Relaxed surfaces of LiZn2Cu2 (I4/mmm)

Miller indices refer to the conventional cell with roughly a = 2.9 Å, c = 14.6 Å. A slab's termination, or an adsorbate's site, needn't be the most stable one. Unless it was free, the lattice is the bulk crystal's, which may come from another functional.

A (001) slab with Li beyond the crystal's formula (Cu4Li3Zn4), relaxed in r2SCAN:
11
Lattice="2.9787 0 0 0 2.9787 0 0 0 28.5857" pbc="T T F"
Li 0 0 6.989
Zn 1.489 1.489 8.637
Cu 0 0 10.02
Cu 1.489 1.489 11.369
Zn 0 0 12.736
Li 1.489 1.489 14.293
Zn 0 0 15.85
Cu 1.489 1.489 17.217
Cu 0 0 18.565
Zn 1.489 1.489 19.949
Li 0 0 21.596

A (001) slab with Li2Zn2 beyond the crystal's formula (Cu2Li3Zn4), relaxed in r2SCAN:
9
Lattice="2.9787 0 0 0 2.9787 0 0 0 28.5857" pbc="T T F"
Li 2.151 1.489 8.249
Zn 0.662 0 9.865
Cu 2.151 1.489 11.323
Zn 0.662 0 12.71
Li 2.151 1.489 14.293
Zn 0.662 0 15.876
Cu 2.151 1.489 17.263
Zn 0.662 0 18.72
Li 2.151 1.489 20.337

A (001) slab with Li2 beyond the crystal's formula (Cu4Li4Zn4), relaxed in r2SCAN:
12
Lattice="2.9787 0 0 0 2.9787 0 0 0 29.9475" pbc="T T F"
Li 0 0 6.884
Cu 1.489 1.489 8.422
Zn 0 0 9.732
Li 1.489 1.489 11.333
Zn 0 0 12.942
Cu 1.489 1.489 14.292
Cu 0 0 15.656
Zn 1.489 1.489 17.005
Li 0 0 18.614
Zn 1.489 1.489 20.215
Cu 0 0 21.526
Li 1.489 1.489 23.064
